Relaxed structures from a DFT study of Cu on Ni's site at the 1/2⟨110⟩ edge dislocation in Ni (Fm-3m)

They can include metastable forms and reference structures, such as a clean host or a free molecule. Learned potentials proposed many of the starting structures, and made any amorphous part.

The defect in the dipole's cell (CuNi743, net moment 477.4 μB), relaxed in RPBE with the first 502 atoms held:
744
Lattice="39.1815 0 0 0.065 24.6281 2.177 0 0 8.7077" pbc="T T T"
Ni 13.014 1.258 0.639
Ni 28.683 6.847 0.636
Ni 23.668 6.92 0.636
Ni 26.174 6.865 0.636
Ni 31.193 6.863 0.636
Ni 33.701 6.915 0.635
Ni 21.172 7.009 0.636
Ni 36.202 7.001 0.634
Ni 18.698 7.128 0.649
Ni 38.684 7.111 0.64
Ni 26.06 0.731 0.725
Ni 28.665 0.705 0.728
Ni 31.269 0.728 0.726
Ni 23.46 0.802 0.715
Ni 33.866 0.796 0.716
Ni 20.858 0.911 0.698
Ni 36.464 0.9 0.699
Ni 18.248 1.038 0.679
Ni 39.068 1.021 0.682
Ni 15.633 1.165 0.658
Ni 1.95 7.242 0.672
Ni 16.267 7.271 0.694
Ni 4.35 7.377 0.751
Ni 13.881 7.39 0.792
Ni 6.726 7.414 0.866
Ni 9.112 7.386 0.933
Ni 11.504 7.396 0.901
Ni 17.029 3.124 1.344
Ni 3.725 3.226 1.322
Ni 14.4 3.247 1.309
Ni 6.372 3.305 1.284
Ni 9.052 3.316 1.261
Ni 11.738 3.307 1.273
Ni 25.069 15.135 1.347
Ni 24.807 2.797 1.403
Ni 27.382 2.752 1.409
Ni 29.956 2.751 1.409
Ni 32.53 2.794 1.404
Ni 22.227 2.881 1.39
Ni 35.106 2.874 1.392
Ni 19.637 2.994 1.37
Ni 37.691 2.981 1.375
Ni 1.107 3.103 1.352
Ni 24.971 8.947 1.364
Ni 27.45 8.913 1.356
Ni 29.931 8.911 1.356
Ni 32.411 8.943 1.363
Ni 22.498 9.021 1.375
Ni 34.887 9.013 1.372
Ni 20.04 9.131 1.393
Ni 37.35 9.117 1.386
Ni 0.614 9.246 1.412
Ni 17.6 9.268 1.424
Ni 32.336 15.127 1.351
Ni 22.64 15.215 1.405
Ni 34.765 15.207 1.408
Ni 20.211 15.354 1.45
Ni 15.171 9.404 1.471
Ni 12.743 9.474 1.529
Ni 17.768 15.489 1.479
Ni 7.706 5.32 1.839
Ni 10.4 5.315 1.826
Ni 4.979 5.29 1.928
Ni 13.115 5.297 1.888
Ni 28.704 17.22 1.934
Ni 18.449 5.08 2.047
Ni 2.304 5.186 2.016
Ni 15.824 5.208 1.991
Ni 26.314 17.205 1.98
Ni 31.092 17.194 1.988
Ni 26.131 4.813 2.101
Ni 28.675 4.793 2.104
Ni 31.219 4.811 2.102
Ni 23.583 4.872 2.093
Ni 33.765 4.868 2.095
Ni 21.026 4.964 2.076
Ni 36.318 4.956 2.081
Ni 38.884 5.065 2.058
Ni 23.775 11.042 2.103
Ni 26.235 10.99 2.083
Ni 28.695 10.974 2.074
Ni 31.156 10.986 2.083
Ni 33.618 11.035 2.101
Ni 21.322 11.14 2.126
Ni 36.073 11.129 2.122
Ni 23.938 17.223 2.092
Ni 33.468 17.216 2.102
Ni 18.88 11.273 2.152
Ni 16.441 11.41 2.183
Ni 21.547 17.353 2.184
Ni 19.109 17.493 2.223
Ni 27.405 23.308 2.239
Ni 30.05 23.306 2.238
Ni 24.772 23.355 2.228
Ni 32.679 23.351 2.227
Ni 35.293 23.446 2.207
Ni 22.154 23.455 2.208
Ni 19.539 23.582 2.188
Ni 16.931 23.709 2.169
Ni 16.941 1.103 2.846
Ni 14.324 1.217 2.825
Ni 29.938 6.85 2.813
Ni 24.92 6.888 2.813
Ni 27.428 6.852 2.813
Ni 32.447 6.885 2.813
Ni 22.418 6.961 2.812
Ni 34.953 6.954 2.812
Ni 19.931 7.065 2.817
Ni 37.446 7.053 2.812
Ni 0.732 7.174 2.829
Ni 17.476 7.196 2.843
Ni 27.479 13.049 2.788
Ni 29.92 13.046 2.789
Ni 25.035 13.074 2.814
Ni 32.365 13.067 2.815
Ni 34.812 13.142 2.85
Ni 22.589 13.151 2.85
Ni 27.362 0.712 2.904
Ni 29.968 0.711 2.905
Ni 24.76 0.761 2.898
Ni 32.568 0.757 2.899
Ni 35.164 0.845 2.885
Ni 22.16 0.853 2.884
Ni 19.554 0.973 2.865
Ni 37.765 0.959 2.868
Ni 3.156 7.313 2.882
Ni 15.07 7.342 2.914
Ni 20.15 13.279 2.883
Ni 17.709 13.417 2.911
Ni 5.539 7.412 2.986
Ni 12.693 7.405 3.028
Ni 20.642 19.477 3.014
Ni 18.051 19.599 2.978
Ni 7.917 7.398 3.088
Ni 10.31 7.385 3.107
Ni 34.149 19.347 3.078
Ni 23.295 19.355 3.089
Ni 26.022 19.294 3.191
Ni 28.723 19.287 3.222
Ni 31.426 19.287 3.182
Ni 7.709 3.316 3.446
Ni 10.396 3.313 3.439
Ni 38.988 3.041 3.541
Ni 18.335 3.058 3.535
Ni 2.413 3.166 3.515
Ni 15.718 3.189 3.505
Ni 5.044 3.275 3.48
Ni 13.074 3.287 3.467
Ni 26.21 8.926 3.536
Ni 28.69 8.908 3.532
Ni 31.171 8.923 3.536
Ni 23.733 8.979 3.546
Ni 33.65 8.973 3.544
Ni 26.282 15.124 3.499
Ni 28.702 15.123 3.478
Ni 31.123 15.117 3.502
Ni 28.669 2.746 3.586
Ni 23.518 2.835 3.574
Ni 26.095 2.769 3.584
Ni 31.243 2.767 3.585
Ni 33.817 2.83 3.576
Ni 20.934 2.935 3.558
Ni 36.397 2.925 3.561
Ni 21.267 9.072 3.56
Ni 36.121 9.061 3.555
Ni 18.818 9.197 3.583
Ni 38.576 9.179 3.574
Ni 16.385 9.34 3.623
Ni 23.854 15.164 3.553
Ni 33.551 15.156 3.557
Ni 21.427 15.282 3.606
Ni 35.98 15.273 3.609
Ni 18.992 15.424 3.644
Ni 13.957 9.45 3.677
Ni 16.54 15.546 3.665
Ni 32.739 21.32 3.747
Ni 22.068 21.431 3.714
Ni 35.373 21.423 3.711
Ni 19.453 21.563 3.685
Ni 16.857 21.684 3.663
Ni 24.708 21.325 3.751
Ni 27.382 21.292 3.781
Ni 30.07 21.288 3.779
Ni 9.055 5.318 4.001
Ni 11.751 5.312 4.023
Ni 6.346 5.315 4.052
Ni 14.48 5.262 4.12
Ni 27.507 17.217 4.121
Ni 29.9 17.211 4.126
Ni 19.742 5.019 4.241
Ni 37.598 5.008 4.248
Ni 0.997 5.125 4.218
Ni 17.145 5.144 4.201
Ni 3.63 5.245 4.156
Ni 25.125 17.199 4.21
Ni 32.28 17.189 4.22
Ni 24.858 4.838 4.275
Ni 27.404 4.798 4.28
Ni 29.947 4.797 4.28
Ni 32.491 4.835 4.277
Ni 22.306 4.915 4.263
Ni 35.04 4.909 4.266
Ni 25.005 11.011 4.269
Ni 27.465 10.979 4.253
Ni 29.926 10.977 4.254
Ni 32.387 11.005 4.269
Ni 22.548 11.086 4.291
Ni 34.847 11.077 4.288
Ni 20.1 11.204 4.315
Ni 37.297 11.19 4.31
Ni 17.661 11.343 4.344
Ni 22.747 17.28 4.322
Ni 34.66 17.274 4.329
Ni 15.63 23.765 4.337
Ni 15.22 11.467 4.377
Ni 20.335 17.426 4.386
Ni 17.874 17.554 4.407
Ni 26.086 23.325 4.412
Ni 28.728 23.302 4.417
Ni 31.367 23.322 4.411
Ni 23.463 23.399 4.395
Ni 33.986 23.393 4.394
Ni 20.846 23.517 4.375
Ni 36.598 23.506 4.375
Ni 18.234 23.647 4.355
Ni 18.248 1.038 5.032
Ni 39.068 1.021 5.036
Ni 15.633 1.165 5.012
Ni 13.014 1.258 4.993
Ni 28.683 6.847 4.99
Ni 23.668 6.92 4.989
Ni 26.174 6.865 4.99
Ni 31.193 6.863 4.99
Ni 33.701 6.915 4.989
Ni 21.172 7.009 4.99
Ni 36.202 7.001 4.988
Ni 18.698 7.128 5.003
Ni 38.684 7.111 4.994
Ni 1.95 7.242 5.026
Ni 16.267 7.271 5.048
Ni 28.699 13.046 4.962
Ni 23.811 13.104 5.009
Ni 26.257 13.056 4.975
Ni 31.142 13.051 4.976
Ni 33.589 13.097 5.01
Ni 21.369 13.211 5.044
Ni 36.033 13.2 5.043
Ni 26.06 0.731 5.079
Ni 28.665 0.706 5.082
Ni 31.269 0.728 5.08
Ni 23.46 0.802 5.069
Ni 33.866 0.796 5.069
Ni 20.858 0.911 5.052
Ni 36.464 0.9 5.053
Ni 4.35 7.376 5.105
Ni 13.881 7.39 5.146
Ni 18.93 13.349 5.075
Ni 16.486 13.479 5.1
Ni 16.768 19.653 5.144
Ni 6.726 7.414 5.22
Ni 21.957 19.413 5.221
Ni 35.48 19.403 5.214
Ni 19.341 19.54 5.171
Ni 9.112 7.386 5.287
Ni 11.504 7.395 5.255
Ni 24.656 19.314 5.321
Ni 32.793 19.306 5.309
Ni 27.377 19.29 5.393
Ni 30.069 19.285 5.389
Ni 6.372 3.305 5.638
Ni 9.051 3.316 5.615
Ni 11.738 3.307 5.626
Ni 22.227 2.881 5.744
Ni 35.106 2.874 5.746
Ni 19.637 2.994 5.724
Ni 37.691 2.981 5.728
Ni 1.107 3.103 5.706
Ni 17.029 3.124 5.698
Ni 3.725 3.226 5.675
Ni 14.4 3.247 5.663
Ni 24.971 8.947 5.717
Ni 27.45 8.913 5.71
Ni 29.931 8.911 5.71
Ni 32.411 8.943 5.716
Ni 22.498 9.021 5.729
Ni 34.887 9.013 5.726
Ni 20.04 9.131 5.746
Ni 37.35 9.117 5.739
Ni 25.069 15.135 5.701
Ni 27.492 15.124 5.66
Ni 29.911 15.119 5.662
Ni 32.336 15.127 5.705
Ni 24.807 2.797 5.757
Ni 27.382 2.752 5.762
Ni 29.956 2.751 5.763
Ni 32.53 2.794 5.758
Ni 0.614 9.246 5.765
Ni 17.6 9.268 5.778
Ni 15.171 9.404 5.825
Ni 22.64 15.215 5.758
Ni 34.765 15.207 5.761
Ni 20.211 15.354 5.804
Ni 17.768 15.489 5.833
Ni 18.153 21.625 5.85
Ni 12.743 9.474 5.883
Ni 26.041 21.301 5.946
Ni 31.409 21.295 5.943
Ni 23.384 21.371 5.908
Ni 34.06 21.365 5.905
Ni 20.758 21.497 5.875
Ni 28.726 21.289 5.962
Ni 7.706 5.32 6.193
Ni 10.4 5.315 6.18
Ni 13.115 5.297 6.241
Ni 15.824 5.208 6.345
Ni 4.98 5.29 6.282
Ni 26.314 17.205 6.333
Ni 28.704 17.22 6.288
Ni 31.092 17.194 6.342
Ni 23.583 4.872 6.447
Ni 33.765 4.868 6.449
Ni 21.026 4.964 6.43
Ni 36.318 4.956 6.435
Ni 18.449 5.08 6.401
Ni 38.884 5.065 6.412
Ni 2.304 5.186 6.37
Ni 26.235 10.99 6.437
Ni 28.695 10.974 6.428
Ni 31.156 10.986 6.437
Ni 23.938 17.223 6.446
Ni 26.131 4.813 6.455
Ni 28.675 4.793 6.458
Ni 31.219 4.811 6.456
Ni 23.775 11.042 6.457
Ni 33.618 11.035 6.455
Ni 21.322 11.14 6.479
Ni 36.073 11.129 6.476
Ni 18.88 11.273 6.506
Ni 16.441 11.41 6.537
Ni 33.468 17.216 6.456
Ni 21.547 17.353 6.537
Ni 19.539 23.582 6.542
Ni 16.931 23.709 6.523
Ni 19.109 17.493 6.577
Ni 27.405 23.308 6.593
Ni 30.05 23.306 6.592
Ni 24.772 23.355 6.582
Ni 32.679 23.351 6.581
Ni 35.293 23.446 6.561
Ni 22.154 23.455 6.562
Ni 27.479 13.049 7.142
Ni 29.92 13.046 7.142
Ni 35.164 0.845 7.239
Ni 22.16 0.853 7.238
Ni 19.554 0.973 7.219
Ni 37.765 0.959 7.222
Ni 16.941 1.103 7.2
Ni 14.324 1.217 7.179
Ni 29.938 6.85 7.167
Ni 24.92 6.888 7.167
Ni 27.428 6.852 7.167
Ni 32.447 6.885 7.167
Ni 22.418 6.961 7.166
Ni 34.953 6.954 7.166
Ni 19.931 7.065 7.171
Ni 37.446 7.053 7.167
Ni 0.732 7.174 7.183
Ni 17.476 7.196 7.197
Ni 3.156 7.313 7.236
Ni 25.035 13.074 7.168
Ni 32.365 13.067 7.169
Ni 34.812 13.142 7.204
Ni 22.589 13.151 7.204
Ni 20.15 13.279 7.237
Ni 27.362 0.712 7.258
Ni 29.968 0.711 7.259
Ni 24.76 0.761 7.252
Ni 32.568 0.757 7.253
Ni 15.07 7.342 7.268
Ni 5.539 7.412 7.34
Ni 17.709 13.417 7.265
Ni 18.051 19.599 7.332
Ni 7.917 7.398 7.442
Ni 12.694 7.405 7.382
Ni 34.149 19.347 7.432
Ni 23.294 19.354 7.442
Ni 20.642 19.477 7.368
Ni 10.31 7.385 7.461
Ni 26.022 19.294 7.545
Ni 31.426 19.287 7.536
Ni 28.723 19.288 7.576
Ni 5.044 3.275 7.834
Ni 7.709 3.316 7.8
Ni 10.396 3.314 7.793
Ni 13.074 3.287 7.821
Ni 28.702 15.123 7.833
Ni 28.669 2.746 7.94
Ni 23.518 2.835 7.928
Ni 26.095 2.769 7.938
Ni 31.243 2.767 7.939
Ni 33.817 2.83 7.93
Ni 20.934 2.935 7.912
Ni 36.397 2.925 7.915
Ni 38.988 3.041 7.895
Ni 18.335 3.058 7.889
Ni 2.413 3.167 7.869
Ni 15.718 3.19 7.859
Ni 26.21 8.926 7.89
Ni 28.69 8.908 7.886
Ni 31.171 8.923 7.89
Ni 23.733 8.979 7.9
Ni 33.65 8.973 7.898
Ni 21.267 9.072 7.914
Ni 36.121 9.061 7.909
Ni 18.818 9.197 7.937
Ni 38.576 9.179 7.928
Ni 26.282 15.124 7.853
Ni 31.123 15.117 7.856
Ni 23.854 15.164 7.907
Ni 33.551 15.156 7.911
Ni 16.385 9.34 7.977
Ni 13.957 9.45 8.031
Ni 21.427 15.282 7.961
Ni 35.98 15.273 7.963
Ni 18.992 15.424 7.998
Ni 16.54 15.546 8.019
Ni 19.453 21.563 8.038
Ni 16.857 21.684 8.016
Ni 24.707 21.325 8.105
Ni 27.382 21.292 8.135
Ni 30.069 21.288 8.133
Ni 32.739 21.32 8.101
Ni 22.068 21.431 8.067
Ni 35.373 21.423 8.065
Ni 6.346 5.315 8.406
Ni 9.054 5.318 8.355
Ni 11.751 5.312 8.377
Ni 3.63 5.245 8.51
Ni 14.48 5.262 8.474
Ni 27.507 17.217 8.475
Ni 29.901 17.211 8.48
Ni 24.858 4.838 8.629
Ni 27.404 4.798 8.634
Ni 29.947 4.797 8.635
Ni 32.491 4.835 8.631
Ni 22.306 4.915 8.617
Ni 35.04 4.909 8.62
Ni 19.742 5.019 8.595
Ni 37.598 5.008 8.602
Ni 0.997 5.125 8.572
Ni 17.145 5.144 8.556
Ni 25.005 11.011 8.623
Ni 27.465 10.979 8.608
Ni 29.926 10.976 8.608
Ni 32.387 11.005 8.623
Ni 22.548 11.086 8.645
Ni 34.847 11.077 8.642
Ni 25.125 17.2 8.564
Ni 32.28 17.189 8.575
Ni 20.1 11.204 8.669
Ni 37.297 11.19 8.664
Ni 17.661 11.343 8.698
Ni 15.22 11.467 8.731
Ni 22.747 17.28 8.676
Ni 34.66 17.274 8.683
Ni 20.335 17.426 8.74
Ni 23.463 23.399 8.749
Ni 33.986 23.393 8.749
Ni 20.846 23.517 8.729
Ni 36.598 23.506 8.729
Ni 18.234 23.647 8.709
Ni 15.63 23.765 8.691
Ni 17.874 17.554 8.761
Ni 26.086 23.325 8.766
Ni 28.728 23.303 8.771
Ni 31.367 23.322 8.765
Ni 28.699 13.046 9.315
Ni 26.258 13.056 9.329
Ni 31.142 13.051 9.331
Ni 23.811 13.104 9.363
Ni 33.589 13.097 9.364
Ni 21.369 13.211 9.398
Ni 36.033 13.2 9.397
Ni 18.93 13.349 9.429
Ni 16.486 13.479 9.454
Ni 19.341 19.54 9.525
Ni 16.768 19.653 9.498
Ni 21.957 19.413 9.576
Ni 35.48 19.403 9.569
Ni 24.656 19.314 9.675
Ni 27.377 19.289 9.747
Ni 30.069 19.285 9.744
Ni 32.793 19.306 9.663
Ni 27.492 15.124 10.014
Ni 29.911 15.119 10.016
Ni 20.758 21.497 10.229
Ni 18.153 21.625 10.204
Ni 26.041 21.301 10.3
Ni 28.726 21.289 10.316
Ni 31.409 21.295 10.297
Ni 23.384 21.371 10.262
Ni 34.06 21.365 10.259
Ni 5.108 1.245 0.643
Ni 7.734 1.296 0.63
Ni 10.379 1.299 0.629
Ni 2.495 1.144 0.663
Ni 3.046 9.381 1.454
Ni 5.475 9.472 1.51
Ni 37.195 15.342 1.452
Ni 0.456 15.472 1.479
Ni 2.916 15.58 1.494
Ni 5.387 15.643 1.501
Ni 15.308 15.595 1.495
Ni 7.88 15.679 1.508
Ni 10.357 15.693 1.512
Ni 12.836 15.663 1.505
Ni 7.901 9.486 1.557
Ni 10.321 9.48 1.565
Ni 38.518 11.255 2.146
Ni 6.521 23.872 2.142
Ni 9.124 23.901 2.139
Ni 11.729 23.88 2.142
Ni 1.777 11.389 2.175
Ni 4.22 11.496 2.208
Ni 6.667 11.55 2.242
Ni 13.998 11.509 2.218
Ni 35.862 17.345 2.189
Ni 38.304 17.478 2.225
Ni 1.597 17.592 2.233
Ni 16.632 17.608 2.233
Ni 4.086 17.681 2.232
Cu 6.61 17.739 2.231
Ni 11.632 17.744 2.232
Ni 14.134 17.693 2.233
Ni 9.134 17.759 2.232
Ni 37.902 23.568 2.189
Ni 1.325 23.69 2.171
Ni 3.923 23.799 2.154
Ni 14.33 23.814 2.152
Ni 9.111 11.558 2.261
Ni 11.552 11.55 2.251
Ni 1.189 1.083 2.85
Ni 3.801 1.199 2.83
Ni 6.419 1.277 2.812
Ni 9.056 1.302 2.805
Ni 11.7 1.285 2.81
Ni 37.252 13.266 2.881
Ni 0.512 13.399 2.908
Ni 2.961 13.516 2.931
Ni 15.26 13.531 2.934
Ni 5.295 19.775 2.949
Ni 7.859 19.819 2.945
Ni 10.396 19.81 2.942
Ni 12.94 19.774 2.947
Ni 5.419 13.591 2.951
Ni 7.882 13.624 2.968
Ni 10.342 13.628 2.97
Ni 12.802 13.6 2.956
Ni 36.791 19.465 3.01
Ni 0.193 19.583 2.977
Ni 2.752 19.686 2.958
Ni 15.489 19.701 2.958
Ni 1.832 9.315 3.608
Ni 38.415 15.409 3.645
Ni 3.972 21.768 3.647
Ni 6.55 21.835 3.637
Ni 11.699 21.842 3.638
Ni 14.274 21.78 3.647
Ni 9.127 21.863 3.636
Ni 4.26 9.437 3.658
Ni 6.689 9.486 3.714
Ni 9.111 9.482 3.744
Ni 11.531 9.481 3.729
Ni 1.686 15.53 3.665
Ni 4.157 15.625 3.675
Ni 14.073 15.634 3.678
Ni 6.633 15.667 3.693
Ni 9.112 15.699 3.688
Ni 11.595 15.683 3.686
Ni 37.982 21.549 3.684
Ni 1.392 21.667 3.663
Ni 0.557 11.322 4.337
Ni 2.625 23.747 4.339
Ni 5.222 23.841 4.324
Ni 7.821 23.893 4.317
Ni 10.426 23.895 4.317
Ni 13.03 23.853 4.323
Ni 2.997 11.449 4.368
Ni 5.443 11.53 4.403
Ni 12.774 11.536 4.413
Ni 7.89 11.557 4.432
Ni 10.331 11.557 4.436
Ni 37.076 17.414 4.389
Ni 0.356 17.538 4.409
Ni 2.847 17.641 4.411
Ni 5.347 17.713 4.419
Ni 12.883 17.723 4.41
Ni 15.385 17.655 4.41
Ni 7.871 17.753 4.42
Ni 10.375 17.756 4.411
Ni 39.205 23.631 4.357
Ni 2.495 1.143 5.017
Ni 5.109 1.245 4.997
Ni 7.734 1.296 4.984
Ni 10.379 1.299 4.983
Ni 38.472 13.333 5.072
Ni 1.735 13.461 5.097
Ni 4.19 13.561 5.118
Ni 6.651 13.612 5.14
Ni 9.112 13.631 5.147
Ni 11.572 13.618 5.141
Ni 14.032 13.571 5.122
Ni 1.476 19.637 5.143
Ni 4.028 19.729 5.127
Ni 14.213 19.742 5.128
Ni 6.578 19.787 5.115
Ni 9.125 19.814 5.118
Ni 11.666 19.797 5.121
Ni 38.088 19.525 5.168
Ni 3.046 9.381 5.808
Ni 37.195 15.342 5.806
Ni 0.457 15.472 5.833
Ni 2.918 15.581 5.847
Ni 15.308 15.595 5.849
Ni 2.684 21.72 5.832
Ni 15.564 21.736 5.831
Ni 5.263 21.803 5.816
Ni 12.986 21.816 5.819
Ni 7.837 21.851 5.81
Ni 10.412 21.857 5.814
Ni 5.475 9.472 5.864
Ni 7.901 9.486 5.911
Ni 10.321 9.48 5.919
Ni 5.393 15.655 5.861
Ni 7.874 15.691 5.868
Ni 10.356 15.694 5.865
Ni 12.835 15.663 5.859
Ni 36.68 21.485 5.873
Ni 0.099 21.609 5.85
Ni 38.518 11.255 6.5
Ni 1.777 11.388 6.529
Ni 35.862 17.345 6.542
Ni 37.902 23.568 6.543
Ni 1.325 23.691 6.525
Ni 3.924 23.797 6.508
Ni 14.33 23.814 6.506
Ni 6.521 23.87 6.497
Ni 9.123 23.899 6.494
Ni 11.729 23.88 6.496
Ni 4.22 11.498 6.561
Ni 13.998 11.509 6.572
Ni 6.667 11.551 6.596
Ni 9.111 11.559 6.614
Ni 11.552 11.55 6.604
Ni 38.303 17.478 6.579
Ni 1.599 17.592 6.587
Ni 16.632 17.608 6.587
Ni 4.097 17.681 6.586
Ni 6.609 17.737 6.585
Ni 11.631 17.744 6.586
Ni 14.135 17.693 6.587
Ni 9.123 17.758 6.586
Ni 1.19 1.083 7.204
Ni 3.801 1.199 7.184
Ni 6.419 1.278 7.166
Ni 9.056 1.303 7.159
Ni 11.699 1.285 7.163
Ni 37.252 13.266 7.235
Ni 0.512 13.399 7.262
Ni 2.96 13.515 7.284
Ni 15.26 13.531 7.288
Ni 5.419 13.593 7.306
Ni 7.882 13.626 7.323
Ni 10.343 13.627 7.323
Ni 12.803 13.599 7.309
Ni 0.194 19.583 7.331
Ni 2.754 19.686 7.312
Ni 15.489 19.701 7.312
Ni 5.305 19.763 7.296
Ni 7.85 19.806 7.292
Ni 10.394 19.81 7.297
Ni 12.939 19.774 7.301
Ni 36.791 19.465 7.364
Ni 1.831 9.315 7.962
Ni 4.26 9.437 8.011
Ni 38.415 15.409 7.998
Ni 1.685 15.53 8.019
Ni 4.153 15.621 8.03
Ni 14.073 15.634 8.031
Ni 6.633 15.68 8.042
Ni 9.117 15.695 8.044
Ni 11.596 15.683 8.04
Ni 37.983 21.548 8.038
Ni 1.394 21.666 8.017
Ni 3.976 21.765 8
Ni 6.55 21.835 7.988
Ni 11.698 21.841 7.992
Ni 14.274 21.78 8.001
Ni 9.123 21.859 7.989
Ni 6.689 9.486 8.068
Ni 9.111 9.482 8.097
Ni 11.531 9.48 8.083
Ni 0.557 11.322 8.691
Ni 2.998 11.449 8.722
Ni 37.076 17.414 8.743
Ni 39.205 23.63 8.71
Ni 2.625 23.747 8.693
Ni 5.221 23.841 8.678
Ni 7.822 23.892 8.671
Ni 10.426 23.895 8.671
Ni 13.03 23.852 8.677
Ni 5.444 11.53 8.756
Ni 12.775 11.536 8.767
Ni 7.89 11.556 8.785
Ni 10.331 11.557 8.79
Ni 0.356 17.537 8.762
Ni 2.847 17.639 8.762
Ni 5.348 17.714 8.751
Ni 12.883 17.723 8.763
Ni 15.385 17.655 8.764
Ni 7.871 17.753 8.751
Ni 10.375 17.755 8.761
Ni 38.472 13.333 9.426
Ni 1.734 13.46 9.451
Ni 4.188 13.557 9.471
Ni 6.651 13.612 9.491
Ni 9.114 13.627 9.501
Ni 11.573 13.617 9.495
Ni 14.032 13.571 9.476
Ni 38.088 19.525 9.522
Ni 1.477 19.636 9.497
Ni 4.034 19.726 9.482
Ni 14.213 19.742 9.482
Ni 6.578 19.801 9.464
Ni 9.119 19.81 9.473
Ni 11.666 19.796 9.475
Ni 36.68 21.485 10.227
Ni 0.099 21.609 10.204
Ni 2.686 21.718 10.185
Ni 15.565 21.736 10.184
Ni 5.263 21.806 10.171
Ni 12.986 21.816 10.172
Ni 7.837 21.854 10.166
Ni 10.41 21.855 10.167
